Relaxed point defects in PbTeO4 (Pbcn)

Each is one defect in a periodic cell, named by the atoms that it adds and removes. Nearby atoms may have rearranged, and its site needn't be the most stable one. Unless it was free, the lattice is the bulk crystal's, which may come from another functional.

O in place of one Te atom (O65Pb16Te15, charge -6), loosely relaxed in r2SCAN:
96
Lattice="11.5847 0 0 5.7924 0 -10.1117 0 13.0384 0" pbc="T T T"
O 7.252 7.196 -10.082
O 13.469 0.624 -9.772
O 12.693 7.009 -9.787
O 7.716 0.512 -9.747
O 12.659 4.258 -9.588
O 7.647 10.785 -9.569
O 13.209 10.933 -9.421
O 7.593 3.822 -9.051
Pb 14.753 8.614 -8.984
Pb 5.925 2.352 -8.85
Te 11.601 5.612 -8.89
Te 8.774 12.095 -8.891
Pb 11.589 2.234 -8.842
Te 14.46 12.171 -8.83
O 15.104 4.044 -8.668
Pb 8.436 8.494 -8.675
O 10.411 4.324 -8.273
O 10.06 10.882 -8.331
O 15.605 10.85 -8.185
O 4.859 4.166 -8
O 10.565 7.049 -7.978
O 9.735 0.552 -7.921
O 15.479 0.572 -7.899
O 4.56 7.413 -7.746
O 12.649 5.939 -7.281
O 7.721 12.342 -7.259
O 7.148 6.514 -7.206
O 13.359 12.55 -7.233
Pb 8.264 4.464 -6.972
O 12.782 8.694 -6.961
O 6.868 9.077 -6.972
O 13.199 2.24 -6.885
O 7.333 1.994 -6.774
Pb 14.655 4.406 -6.42
Te 11.598 7.389 -6.35
Te 5.819 7.564 -6.412
Pb 11.597 10.766 -6.426
Te 8.671 0.805 -6.289
Te 14.403 0.958 -6.306
Pb 5.774 10.901 -6.147
O 10.4 8.718 -5.776
O 9.854 2.071 -5.661
O 4.015 2.217 -5.661
O 10.51 6.01 -5.449
O 4.806 6.085 -5.439
O 4.801 8.878 -5.438
O 9.723 12.335 -5.415
O 3.854 12.537 -5.404
O 12.682 7.035 -4.777
O 7.625 0.366 -4.679
O 13.362 0.592 -4.675
O 6.994 4.413 -4.553
O 6.84 7.212 -4.646
O 12.629 4.287 -4.506
O 13.262 10.891 -4.357
O 7.508 10.698 -4.343
Pb 5.884 2.389 -3.879
Te 5.847 5.71 -3.856
Pb 11.461 2.332 -3.751
Te 11.551 5.642 -3.814
Pb 8.729 8.562 -3.79
Pb 2.911 8.748 -3.816
Te 8.702 12.01 -3.77
Te 2.864 12.208 -3.771
O 4.703 4.377 -3.228
O 9.893 10.711 -3.17
O 4.06 10.908 -3.166
O 10.369 4.372 -3.127
O 10.61 7.138 -2.959
O 9.758 0.413 -2.922
O 3.939 0.635 -2.903
O 4.759 7.118 -2.866
O 12.655 5.932 -2.258
O 6.89 6.017 -2.205
O 12.647 8.773 -2.16
O 7.68 12.377 -2.143
O 1.871 12.564 -2.143
O 7.485 2.103 -1.955
O 1.708 2.251 -1.79
O 7.064 8.732 -1.833
Pb 11.663 10.764 -1.378
Te 8.715 0.887 -1.314
Te 5.838 7.421 -1.28
Te 2.941 0.97 -1.247
Te 11.682 7.399 -1.205
Pb 5.821 10.79 -1.169
O 10 2.145 -0.878
Pb 2.7 4.396 -0.856
Pb 9 4.504 -0.855
O 4.148 2.248 -0.65
O 4.688 8.73 -0.63
O 10.613 8.873 -0.575
O 4.755 6.004 -0.367
O 10.484 6.22 -0.424
O 4.04 12.555 -0.382
O 9.725 12.468 -0.334

O in place of one Te atom (O65Pb16Te15, charge -8), loosely relaxed in r2SCAN:
96
Lattice="11.5847 0 0 5.7924 0 -10.1117 0 13.0384 0" pbc="T T T"
O 7.401 7.258 -10.091
O 7.725 0.59 -9.738
O 12.642 7.114 -9.747
O 13.15 0.245 -9.469
O 7.638 10.876 -9.519
O 12.808 4.399 -9.363
O 13.085 10.658 -9.134
Pb 5.852 2.249 -9.009
O 7.449 3.79 -9.037
O 15.88 4.051 -8.96
Pb 14.693 8.602 -8.956
O 14.913 2.884 -8.881
Te 11.55 5.667 -8.894
Pb 11.829 2.11 -8.842
Te 8.779 12.189 -8.844
Pb 8.463 8.669 -8.724
Te 14.344 12 -8.712
O 10.298 4.385 -8.437
O 10.051 10.966 -8.282
O 10.473 7.087 -7.991
O 9.739 0.635 -7.878
O 15.47 0.39 -7.845
O 15.368 10.642 -7.828
O 15.733 7.121 -7.582
O 12.534 5.998 -7.237
O 6.712 6.131 -7.249
O 6.589 8.805 -7.205
O 7.703 12.42 -7.249
Pb 8.229 4.406 -6.97
O 12.678 8.751 -7.027
O 13.404 12.435 -6.966
Pb 14.564 4.283 -6.931
O 7.332 2.045 -6.754
O 13.134 2.127 -6.816
Te 5.586 7.351 -6.43
Te 11.516 7.467 -6.367
Pb 11.595 10.837 -6.396
Te 14.462 0.919 -6.279
Pb 5.663 10.749 -6.267
Te 8.661 0.852 -6.23
O 4.037 2.305 -5.825
O 10.292 8.769 -5.804
O 9.804 2.134 -5.575
O 4.696 8.769 -5.474
O 10.489 6.1 -5.403
O 9.709 12.376 -5.402
O 4.657 5.921 -5.296
O 4.018 12.614 -5.301
O 6.765 7.162 -4.751
O 12.648 7.214 -4.801
O 7.59 0.363 -4.676
O 13.515 0.652 -4.574
O 7.017 4.424 -4.511
O 12.7 4.437 -4.531
O 7.607 10.623 -4.534
O 13.36 10.942 -4.326
Pb 5.994 2.394 -3.831
Te 5.85 5.7 -3.799
Te 11.638 5.78 -3.822
Pb 8.688 8.581 -3.825
Te 8.653 11.979 -3.758
Pb 11.492 2.407 -3.668
Pb 2.932 8.816 -3.722
Te 2.975 12.236 -3.714
O 9.871 10.656 -3.181
O 10.447 4.524 -3.126
O 4.147 10.925 -3.106
O 9.791 0.356 -2.956
O 4.852 4.351 -2.997
O 4.788 7.155 -2.862
O 10.686 7.26 -2.919
O 4.048 0.66 -2.821
O 12.785 6.071 -2.296
O 7.726 2.339 -2.176
O 6.964 6.152 -2.219
O 7.598 12.277 -2.242
O 12.723 8.905 -2.106
O 1.955 12.608 -2.099
O 1.782 2.305 -1.797
O 7.064 8.834 -1.817
O 10.414 2.417 -1.378
Te 8.933 1.168 -1.338
Te 5.847 7.514 -1.275
Pb 11.511 10.92 -1.332
Te 3.001 1.024 -1.221
Te 11.806 7.502 -1.203
Pb 9.165 4.627 -0.987
Pb 5.968 10.945 -0.982
Pb 2.743 4.415 -0.741
O 4.177 2.3 -0.579
O 4.655 8.779 -0.637
O 10.761 8.93 -0.454
O 4.808 6.031 -0.433
O 10.669 6.263 -0.429
O 4.056 12.622 -0.317
O 9.705 11.977 -0.069

O in place of one Te atom (O65Pb16Te15, charge +1, atomic moments summing to 0.9 μB), loosely relaxed in r2SCAN:
96
Lattice="11.5847 0 0 5.7924 0 -10.1117 0 13.0384 0" pbc="T T T"
O 7.396 7.267 -9.872
O 7.64 0.501 -9.828
O 13.474 0.658 -9.781
O 7.613 4.003 -9.81
O 12.328 7.043 -9.609
O 7.488 10.688 -9.535
O 12.55 4.303 -9.366
O 13.195 10.967 -9.445
O 16.851 5.519 -9.207
Pb 6.198 2.379 -9.075
O 16.075 4.486 -8.985
Pb 14.703 8.67 -8.909
Te 8.654 12.027 -8.889
Te 14.469 12.187 -8.851
Pb 8.565 8.703 -8.799
Pb 11.592 2.203 -8.666
Te 11.339 5.577 -8.738
O 9.727 10.577 -8.246
O 15.591 10.818 -8.232
O 9.791 0.319 -7.969
O 15.585 0.581 -7.975
O 10.207 4.287 -8.048
O 10.244 7.12 -7.812
O 4.551 7.381 -7.684
O 7.617 12.43 -7.307
O 13.446 12.601 -7.23
O 12.373 5.965 -7.147
O 7.204 8.688 -7.066
O 7.585 2.14 -7.026
O 6.845 5.9 -7.04
O 13.346 2.292 -6.935
O 12.646 8.699 -6.893
Te 8.734 0.819 -6.369
Te 14.563 0.98 -6.361
Te 5.867 7.324 -6.382
Pb 11.66 10.832 -6.398
Pb 14.355 4.412 -6.27
Pb 8.474 4.461 -6.257
Pb 5.823 10.838 -6.306
Te 11.428 7.452 -6.226
O 9.991 2.044 -5.786
O 4.109 2.316 -5.711
O 10.332 8.807 -5.552
O 5.101 8.81 -5.481
O 9.687 12.347 -5.432
O 4.008 12.549 -5.439
O 4.563 6.04 -5.244
O 10.422 6.044 -5.223
O 7.633 0.497 -4.766
O 13.522 0.628 -4.727
O 12.62 7.051 -4.71
O 6.787 6.999 -4.551
O 12.759 4.306 -4.485
O 13.26 10.917 -4.501
O 7.452 10.764 -4.355
O 6.649 4.288 -4.188
Pb 2.947 8.762 -4.054
Pb 11.561 2.181 -3.859
Te 2.916 12.158 -3.859
Pb 5.82 2.117 -3.79
Te 8.658 12.084 -3.798
Te 11.655 5.633 -3.722
Te 5.594 5.728 -3.664
Pb 8.649 8.669 -3.748
O 4.048 10.807 -3.267
O 10.519 4.302 -3.065
O 9.795 10.757 -3.134
O 4.04 0.479 -2.876
O 9.748 0.475 -2.925
O 4.309 4.368 -2.941
O 4.488 7.144 -2.727
O 10.756 7.059 -2.695
O 1.335 5.921 -2.198
O 1.867 12.537 -2.237
O 7.608 12.514 -2.194
O 1.348 8.82 -2.126
O 1.868 2.24 -1.991
O 7.584 2.227 -1.969
O 6.56 5.986 -2
O 6.681 8.722 -1.691
Pb 11.607 10.826 -1.431
Te 2.963 0.868 -1.31
Te 8.731 0.907 -1.295
Pb 2.989 4.19 -1.299
Pb 8.714 4.264 -1.289
Te 12 7.491 -1.209
Pb 5.856 10.899 -1.248
Te 5.508 7.419 -1.089
O 9.948 2.219 -0.764
O 4.164 2.18 -0.701
O 10.787 8.746 -0.516
O 10.785 5.984 -0.444
O 3.933 12.405 -0.361
O 9.726 12.478 -0.377
O 4.32 8.707 -0.347
O 4.447 5.891 -0.25

O in place of one Te atom (O65Pb16Te15, charge -1, atomic moments summing to 0.9 μB), loosely relaxed in r2SCAN:
96
Lattice="11.5847 0 0 5.7924 0 -10.1117 0 13.0384 0" pbc="T T T"
O 6.988 7.224 -9.912
O 7.712 0.534 -9.774
O 13.417 0.591 -9.762
O 12.654 7.051 -9.749
O 7.557 10.815 -9.487
O 13.261 10.856 -9.483
O 12.794 4.308 -9.439
O 6.922 4.094 -9.2
Pb 5.803 1.829 -8.875
Pb 11.585 2.231 -8.85
Te 11.586 5.608 -8.856
Pb 14.671 8.65 -8.862
Te 8.751 12.106 -8.856
Te 14.44 12.141 -8.852
O 5.871 4.846 -8.806
Pb 8.473 8.625 -8.836
O 4.896 4.095 -8.26
O 10.381 4.307 -8.27
O 9.932 10.818 -8.236
O 15.638 10.849 -8.231
O 10.514 7.053 -7.965
O 9.764 0.551 -7.933
O 15.473 0.57 -7.911
O 4.59 7.261 -7.795
O 7.662 12.493 -7.264
O 12.61 5.963 -7.231
O 13.385 12.521 -7.241
O 6.887 6.102 -7.103
O 7.471 2.189 -6.961
O 12.742 8.728 -6.96
O 13.23 2.234 -6.878
O 6.957 8.824 -6.934
Pb 8.513 4.407 -6.389
Te 5.763 7.444 -6.363
Te 11.553 7.425 -6.351
Te 8.689 0.913 -6.334
Te 14.426 0.923 -6.292
Pb 11.573 10.797 -6.341
Pb 14.4 4.367 -6.235
Pb 5.804 10.817 -6.227
O 4.019 2.232 -5.674
O 9.836 2.245 -5.716
O 10.365 8.725 -5.729
O 4.757 8.803 -5.496
O 10.507 5.972 -5.436
O 3.905 12.509 -5.418
O 9.739 12.516 -5.4
O 4.698 5.993 -5.35
O 12.625 7.065 -4.757
O 13.387 0.535 -4.685
O 7.628 0.561 -4.718
O 6.833 7.086 -4.671
O 12.745 4.323 -4.476
O 6.95 4.32 -4.413
O 13.285 10.827 -4.393
O 7.497 10.855 -4.367
Pb 5.821 2.244 -3.76
Pb 11.543 2.228 -3.848
Te 11.57 5.65 -3.813
Te 5.79 5.661 -3.794
Pb 2.889 8.722 -3.791
Pb 8.685 8.708 -3.789
Te 2.887 12.133 -3.794
Te 8.688 12.169 -3.784
O 10.405 4.304 -3.207
O 4.083 10.833 -3.197
O 9.874 10.86 -3.186
O 4.615 4.334 -3.134
O 3.967 0.545 -2.909
O 9.741 0.586 -2.872
O 10.524 7.057 -2.924
O 4.738 7.073 -2.838
O 12.664 5.964 -2.255
O 6.858 5.977 -2.173
O 1.876 12.497 -2.164
O 7.643 12.538 -2.168
O 12.591 8.768 -2.082
O 1.742 2.216 -1.874
O 7.525 2.271 -1.888
O 7.004 8.723 -1.866
Te 2.944 0.912 -1.289
Te 8.685 0.958 -1.256
Pb 2.967 4.359 -1.345
Pb 5.804 10.8 -1.255
Pb 11.562 10.773 -1.334
Pb 8.867 4.453 -1.244
Te 5.813 7.425 -1.245
Te 11.587 7.396 -1.224
O 4.138 2.227 -0.709
O 10.392 8.771 -0.656
O 9.887 2.258 -0.64
O 4.628 8.727 -0.632
O 10.505 6.028 -0.479
O 4.763 5.957 -0.367
O 4.005 12.511 -0.357
O 9.739 12.559 -0.323

O in place of one Te atom (O65Pb16Te15, charge -3, atomic moments summing to 0.9 μB), loosely relaxed in r2SCAN:
96
Lattice="11.5847 0 0 5.7924 0 -10.1117 0 13.0384 0" pbc="T T T"
O 7.154 7.17 -10.022
O 7.742 0.584 -9.778
O 13.434 0.629 -9.771
O 12.671 6.981 -9.742
O 7.597 10.845 -9.547
O 12.785 4.254 -9.414
O 13.142 10.932 -9.41
O 6.934 4.029 -9.077
Pb 5.795 1.811 -8.858
Te 11.584 5.564 -8.856
Pb 14.736 8.579 -8.931
Te 8.765 12.123 -8.878
Pb 11.574 2.209 -8.831
O 5.823 4.813 -8.826
Pb 8.445 8.54 -8.751
Te 14.393 12.158 -8.822
O 16.289 4.041 -8.601
O 10.353 4.282 -8.292
O 9.996 10.877 -8.291
O 15.549 10.862 -8.164
O 10.527 7.01 -7.974
O 9.749 0.567 -7.918
O 15.44 0.594 -7.904
O 4.53 7.258 -7.733
O 7.666 12.452 -7.28
O 12.601 5.916 -7.229
O 13.327 12.601 -7.222
O 7.067 6.281 -7.08
O 12.745 8.691 -6.973
O 6.875 8.925 -6.961
O 7.423 2.126 -6.888
O 13.23 2.3 -6.882
Pb 8.398 4.504 -6.473
Te 11.555 7.402 -6.363
Te 5.784 7.455 -6.395
Pb 11.573 10.77 -6.423
Te 8.674 0.87 -6.307
Te 14.405 0.974 -6.29
Pb 14.396 4.409 -6.226
Pb 5.757 10.798 -6.184
O 10.356 8.709 -5.772
O 9.848 2.147 -5.657
O 4.017 2.269 -5.681
O 4.761 8.79 -5.462
O 4.728 5.971 -5.368
O 10.486 5.979 -5.44
O 9.703 12.412 -5.415
O 3.871 12.559 -5.42
O 12.652 7.029 -4.79
O 7.614 0.474 -4.696
O 13.38 0.613 -4.666
O 6.786 7.146 -4.604
O 12.69 4.311 -4.499
O 6.943 4.354 -4.439
O 7.47 10.775 -4.357
O 13.261 10.893 -4.382
Pb 5.866 2.277 -3.772
Pb 11.48 2.259 -3.79
Te 5.788 5.686 -3.79
Te 11.552 5.666 -3.814
Pb 8.688 8.625 -3.804
Pb 2.894 8.75 -3.819
Te 8.673 12.076 -3.781
Te 2.879 12.185 -3.789
O 10.375 4.351 -3.174
O 9.848 10.763 -3.18
O 4.069 10.879 -3.2
O 4.617 4.351 -3.124
O 10.593 7.136 -2.976
O 9.754 0.471 -2.893
O 3.984 0.597 -2.917
O 4.722 7.07 -2.803
O 12.65 5.918 -2.26
O 6.865 5.96 -2.165
O 7.645 12.459 -2.155
O 1.894 12.569 -2.157
O 12.632 8.757 -2.134
O 7.558 2.194 -1.943
O 1.779 2.275 -1.865
O 7.054 8.693 -1.822
Pb 11.637 10.756 -1.396
Te 8.705 0.9 -1.282
Te 2.976 0.967 -1.285
Pb 2.938 4.425 -1.294
Te 5.838 7.401 -1.231
Te 11.637 7.408 -1.189
Pb 5.807 10.771 -1.199
Pb 8.972 4.502 -1.12
O 9.975 2.148 -0.721
O 4.174 2.276 -0.704
O 4.679 8.703 -0.59
O 10.572 8.874 -0.565
O 10.382 6.212 -0.51
O 4.773 5.932 -0.366
O 4.04 12.568 -0.368
O 9.701 12.48 -0.306

O in place of one Te atom (O65Pb16Te15, charge -5, atomic moments summing to 0.8 μB), loosely relaxed in r2SCAN:
96
Lattice="11.5847 0 0 5.7924 0 -10.1117 0 13.0384 0" pbc="T T T"
O 13.483 0.707 -9.763
O 12.732 6.992 -9.801
O 7.721 0.475 -9.728
O 12.705 4.238 -9.56
O 7.645 10.747 -9.569
O 13.185 11.021 -9.406
O 7.569 3.821 -9.055
Pb 6.06 2.232 -8.957
Pb 14.717 8.669 -8.954
Te 11.634 5.601 -8.905
Te 8.787 12.044 -8.885
Pb 11.569 2.235 -8.809
Te 14.456 12.239 -8.818
Pb 8.437 8.458 -8.693
O 15.171 4.272 -8.547
O 10.406 4.342 -8.299
O 10.062 10.821 -8.34
O 15.594 10.905 -8.18
O 10.601 7.058 -8.008
O 9.758 0.488 -7.92
O 15.493 0.636 -7.885
O 4.773 4.059 -7.911
O 4.515 7.421 -7.754
O 12.656 5.921 -7.274
O 7.065 6.459 -7.243
O 7.739 12.301 -7.25
O 13.355 12.636 -7.226
Pb 8.265 4.467 -6.956
O 12.815 8.687 -6.968
O 6.851 9.053 -6.983
O 13.254 2.333 -6.872
O 7.379 1.963 -6.843
Pb 11.615 10.779 -6.467
Te 11.608 7.399 -6.373
Te 5.788 7.553 -6.424
Te 8.694 0.772 -6.295
Te 14.42 1.005 -6.289
Pb 14.465 4.438 -6.113
Pb 5.77 10.906 -6.136
O 10.431 8.735 -5.789
O 9.887 2.043 -5.687
O 4.013 2.266 -5.602
O 10.49 6.024 -5.478
O 4.773 6.089 -5.442
O 4.785 8.875 -5.45
O 9.73 12.312 -5.387
O 3.856 12.573 -5.399
O 12.673 7.01 -4.791
O 7.64 0.39 -4.681
O 13.361 0.625 -4.671
O 6.84 7.198 -4.678
O 6.973 4.399 -4.559
O 12.568 4.263 -4.537
O 13.255 10.903 -4.375
O 7.481 10.726 -4.305
Te 5.839 5.713 -3.873
Pb 11.425 2.269 -3.769
Pb 5.869 2.382 -3.849
Te 11.507 5.646 -3.844
Pb 8.708 8.59 -3.809
Pb 2.919 8.765 -3.821
Te 2.852 12.217 -3.777
Te 8.692 12.03 -3.745
O 4.669 4.391 -3.262
O 10.319 4.357 -3.189
O 4.052 10.915 -3.18
O 9.853 10.718 -3.112
O 10.575 7.11 -2.951
O 9.766 0.435 -2.902
O 3.924 0.639 -2.895
O 4.782 7.129 -2.875
O 12.655 5.887 -2.321
O 6.901 6.004 -2.231
O 12.635 8.733 -2.155
O 7.67 12.447 -2.128
O 1.862 12.56 -2.143
O 7.535 2.181 -1.978
O 7.097 8.719 -1.847
O 1.681 2.232 -1.719
Pb 11.659 10.716 -1.351
Te 8.721 0.939 -1.303
Te 5.866 7.419 -1.287
Te 2.942 0.952 -1.233
Te 11.706 7.328 -1.212
Pb 5.829 10.798 -1.189
Pb 8.972 4.513 -1.065
Pb 2.703 4.419 -0.85
O 9.994 2.217 -0.85
O 4.15 2.223 -0.623
O 4.723 8.729 -0.632
O 10.57 6.07 -0.459
O 10.65 8.779 -0.527
O 4.794 5.992 -0.388
O 4.027 12.518 -0.386
O 9.731 12.535 -0.319
O 1.529 7.106 -0.022

O in place of one Te atom (O65Pb16Te15, charge -7, atomic moments summing to 0.9 μB), loosely relaxed in r2SCAN:
96
Lattice="11.5847 0 0 5.7924 0 -10.1117 0 13.0384 0" pbc="T T T"
O 12.733 6.994 -9.788
O 7.7 0.556 -9.728
O 13.158 0.361 -9.467
O 12.75 4.233 -9.52
O 7.616 10.821 -9.536
O 7.423 3.802 -9.059
O 13.033 10.766 -9.102
Pb 5.967 2.194 -9.043
Te 11.604 5.567 -8.959
O 15.853 4.264 -8.907
Pb 14.668 8.672 -8.945
Te 8.754 12.122 -8.849
Pb 11.706 2.096 -8.734
Pb 8.484 8.608 -8.718
Te 14.318 12.095 -8.692
O 10.297 4.357 -8.451
O 15.032 3.301 -8.404
O 10.016 10.892 -8.288
O 10.55 7.025 -8.055
O 9.722 0.564 -7.895
O 15.425 0.529 -7.809
O 15.329 10.736 -7.804
O 15.804 7.269 -7.614
O 12.586 5.882 -7.295
O 6.783 6.235 -7.281
O 7.682 12.383 -7.258
O 6.659 8.906 -7.183
O 12.742 8.674 -7.073
Pb 8.22 4.437 -6.977
O 13.347 12.53 -6.966
O 7.344 2.022 -6.838
O 13.154 2.239 -6.736
Te 5.648 7.446 -6.452
Pb 11.621 10.781 -6.467
Te 11.562 7.395 -6.435
Te 8.652 0.827 -6.259
Te 14.42 0.961 -6.213
Pb 14.421 4.388 -6.228
Pb 5.677 10.832 -6.243
O 10.355 8.7 -5.853
O 9.81 2.11 -5.622
O 3.986 2.305 -5.618
O 10.53 6.027 -5.461
O 4.768 8.831 -5.444
O 9.701 12.356 -5.419
O 4.69 6.018 -5.33
O 3.956 12.608 -5.291
O 12.696 7.108 -4.866
O 6.822 7.174 -4.767
O 7.58 0.372 -4.703
O 6.99 4.413 -4.569
O 13.443 0.631 -4.537
O 12.694 4.363 -4.51
O 7.586 10.633 -4.526
O 13.329 10.908 -4.339
Pb 5.95 2.393 -3.81
Te 5.873 5.725 -3.839
Te 11.63 5.755 -3.849
Pb 8.703 8.594 -3.845
Pb 2.947 8.802 -3.76
Te 8.649 11.988 -3.776
Te 2.923 12.208 -3.706
Pb 11.432 2.321 -3.644
O 10.428 4.494 -3.18
O 9.857 10.672 -3.178
O 4.795 4.397 -3.096
O 4.1 10.9 -3.093
O 9.781 0.375 -2.975
O 10.691 7.229 -2.972
O 4.846 7.184 -2.872
O 4.007 0.632 -2.819
O 12.8 6.037 -2.351
O 6.997 6.109 -2.261
O 7.59 12.311 -2.26
O 7.728 2.382 -2.213
O 12.708 8.883 -2.146
O 1.915 12.579 -2.083
O 7.135 8.798 -1.806
O 1.738 2.275 -1.75
Te 8.864 1.15 -1.364
O 10.343 2.431 -1.307
Te 5.909 7.48 -1.28
Pb 11.499 10.887 -1.317
Te 2.98 0.994 -1.216
Te 11.821 7.47 -1.232
Pb 9.153 4.643 -1.138
Pb 5.959 10.912 -1.002
Pb 2.742 4.42 -0.774
O 4.162 2.265 -0.575
O 4.75 8.75 -0.593
O 4.845 5.996 -0.472
O 10.71 6.187 -0.5
O 10.758 8.872 -0.469
O 4.021 12.575 -0.318
O 1.641 7.221 -0.032
O 9.696 12.055 -0.041

O in place of one Te atom (O65Pb16Te15, charge +3, atomic moments summing to 0.9 μB), loosely relaxed in r2SCAN:
96
Lattice="11.5847 0 0 5.7924 0 -10.1117 0 13.0384 0" pbc="T T T"
O 7.616 0.514 -9.85
O 13.451 0.593 -9.78
O 7.588 4.014 -9.826
O 7.347 7.305 -9.843
O 12.307 7.051 -9.599
O 7.466 10.711 -9.485
O 13.331 10.866 -9.506
O 12.46 4.293 -9.367
Pb 6.136 2.395 -9.155
O 5.282 5.568 -9.159
O 16.152 4.54 -8.855
Pb 14.625 8.775 -8.922
Te 8.628 12.074 -8.867
Te 14.512 12.171 -8.864
Pb 11.638 2.145 -8.767
Pb 8.593 8.744 -8.822
Te 11.298 5.596 -8.731
O 9.711 10.642 -8.2
O 15.663 10.821 -8.245
O 9.723 0.435 -7.955
O 15.58 0.576 -7.974
O 10.149 4.29 -8.021
O 10.223 7.112 -7.808
O 4.769 7.265 -7.758
O 7.559 12.517 -7.301
O 13.459 12.536 -7.256
O 6.989 5.78 -7.083
O 12.342 5.943 -7.14
O 7.519 2.263 -7.042
O 7.322 8.588 -7.009
O 13.316 2.244 -6.939
O 12.612 8.692 -6.873
Te 8.652 0.909 -6.367
Te 14.544 0.939 -6.358
Pb 8.583 4.336 -6.339
Te 6.052 7.243 -6.349
Pb 5.816 10.849 -6.306
Pb 11.64 10.824 -6.31
Pb 14.337 4.346 -6.214
Te 11.406 7.429 -6.215
O 4.066 2.284 -5.686
O 9.813 2.261 -5.748
O 4.989 8.686 -5.74
O 10.315 8.773 -5.517
O 4.016 12.51 -5.455
O 9.701 12.529 -5.441
O 4.725 5.979 -5.306
O 10.394 5.982 -5.219
O 7.576 0.555 -4.77
O 13.505 0.558 -4.736
O 12.576 7.028 -4.691
O 6.867 7.031 -4.556
O 13.282 10.856 -4.495
O 12.759 4.29 -4.426
O 7.502 10.809 -4.392
O 6.771 4.297 -4.142
Pb 2.876 8.717 -4.006
Te 2.932 12.114 -3.866
Pb 5.797 2.134 -3.765
Pb 11.602 2.176 -3.832
Te 8.672 12.149 -3.82
Te 11.623 5.609 -3.693
Te 5.652 5.705 -3.655
Pb 8.745 8.726 -3.691
O 4.075 10.76 -3.29
O 9.874 10.852 -3.211
O 10.524 4.258 -3.018
O 4.341 4.367 -2.985
O 4.043 0.44 -2.884
O 9.722 0.556 -2.928
O 4.534 7.134 -2.764
O 10.709 7.023 -2.661
O 1.305 5.938 -2.175
O 1.876 12.493 -2.243
O 7.622 12.523 -2.206
O 1.297 8.831 -2.126
O 1.84 2.215 -2.025
O 6.593 5.997 -1.99
O 7.532 2.233 -1.905
O 6.682 8.74 -1.669
Pb 11.599 10.862 -1.395
Te 2.951 0.854 -1.333
Te 8.714 0.918 -1.286
Pb 2.976 4.194 -1.326
Pb 8.685 4.273 -1.32
Pb 5.845 10.915 -1.285
Te 11.965 7.501 -1.196
Te 5.514 7.426 -1.094
O 4.148 2.183 -0.746
O 9.909 2.243 -0.728
O 10.709 8.733 -0.534
O 10.778 5.956 -0.376
O 4.31 8.719 -0.371
O 9.754 12.51 -0.385
O 4.427 5.902 -0.255
O 3.925 12.426 -0.331

Pb in place of one O atom (O63Pb17Te16, charge +2), loosely relaxed in r2SCAN:
96
Lattice="11.5847 0 0 5.7924 0 -10.1117 0 13.0384 0" pbc="T T T"
O 13.358 0.444 -9.753
O 12.545 7.092 -9.8
O 6.676 7.393 -9.791
O 7.634 0.616 -9.712
O 12.757 4.342 -9.441
O 13.232 10.734 -9.427
O 7.453 10.88 -9.381
Pb 8.528 3.431 -9.061
Te 5.746 5.619 -8.94
Pb 14.492 8.642 -8.872
Te 14.43 12.029 -8.854
Pb 5.367 2.081 -8.814
Pb 11.824 2.134 -8.834
Te 11.566 5.651 -8.843
Pb 8.6 8.728 -8.842
Te 8.689 12.158 -8.833
O 16.035 4.269 -8.35
O 9.888 10.861 -8.253
O 10.414 4.297 -8.15
O 15.634 10.759 -8.241
O 15.53 0.463 -7.984
O 9.841 0.58 -7.968
O 4.765 6.97 -7.886
O 10.531 7.062 -7.913
O 12.656 5.984 -7.254
O 6.923 5.934 -7.212
O 13.445 12.482 -7.219
O 7.707 12.592 -7.2
O 7.781 2.346 -7.081
O 13.381 2.206 -7.004
O 7.075 8.677 -6.852
O 12.818 8.736 -6.918
Pb 14.602 4.34 -6.444
Pb 5.819 10.729 -6.368
Pb 11.577 10.818 -6.351
Te 14.525 0.886 -6.341
Te 8.834 0.954 -6.348
Te 5.887 7.33 -6.314
Te 11.629 7.442 -6.32
O 4.21 2.186 -5.897
Pb 8.768 4.41 -5.761
O 10.004 2.24 -5.663
O 4.71 8.634 -5.675
O 10.426 8.724 -5.703
O 4.831 5.851 -5.441
O 10.627 5.97 -5.422
O 3.978 12.523 -5.385
O 9.819 12.552 -5.392
O 7.73 0.671 -4.76
O 13.473 0.636 -4.718
O 12.657 7.086 -4.672
O 6.895 6.938 -4.646
O 7.502 10.921 -4.489
O 13.294 10.9 -4.405
O 7.033 4.19 -4.209
O 12.896 4.404 -4.049
Pb 5.828 2.058 -3.802
Te 5.796 5.534 -3.794
Pb 8.658 8.789 -3.848
Te 2.892 12.194 -3.784
Te 8.688 12.188 -3.831
Pb 11.548 2.193 -3.744
Te 11.554 5.71 -3.73
Pb 2.841 8.804 -3.747
O 4.587 4.148 -3.388
O 10.308 4.361 -3.333
O 9.851 10.88 -3.203
O 4.062 10.901 -3.138
O 4.615 6.861 -2.895
O 10.433 7.127 -2.925
O 3.925 0.636 -2.844
O 9.707 0.592 -2.841
O 7.573 12.521 -2.246
O 1.804 12.585 -2.199
Pb 2.769 4.453 -2.082
O 6.732 5.87 -2.12
O 12.476 6.081 -2.059
O 6.816 8.65 -1.984
O 12.576 8.85 -2.033
O 7.413 2.197 -1.783
O 1.692 2.271 -1.815
Te 8.602 0.863 -1.252
Te 5.661 7.363 -1.293
Te 11.415 7.601 -1.261
Pb 5.719 10.749 -1.267
Pb 11.523 10.923 -1.332
Te 2.863 0.926 -1.236
Pb 8.598 4.368 -1.216
O 4.441 8.67 -0.773
O 10.201 8.932 -0.778
O 9.769 2.167 -0.558
O 4.019 2.232 -0.509
O 9.655 12.448 -0.367
O 3.895 12.498 -0.376
O 4.65 5.914 -0.308
O 10.326 6.212 -0.348
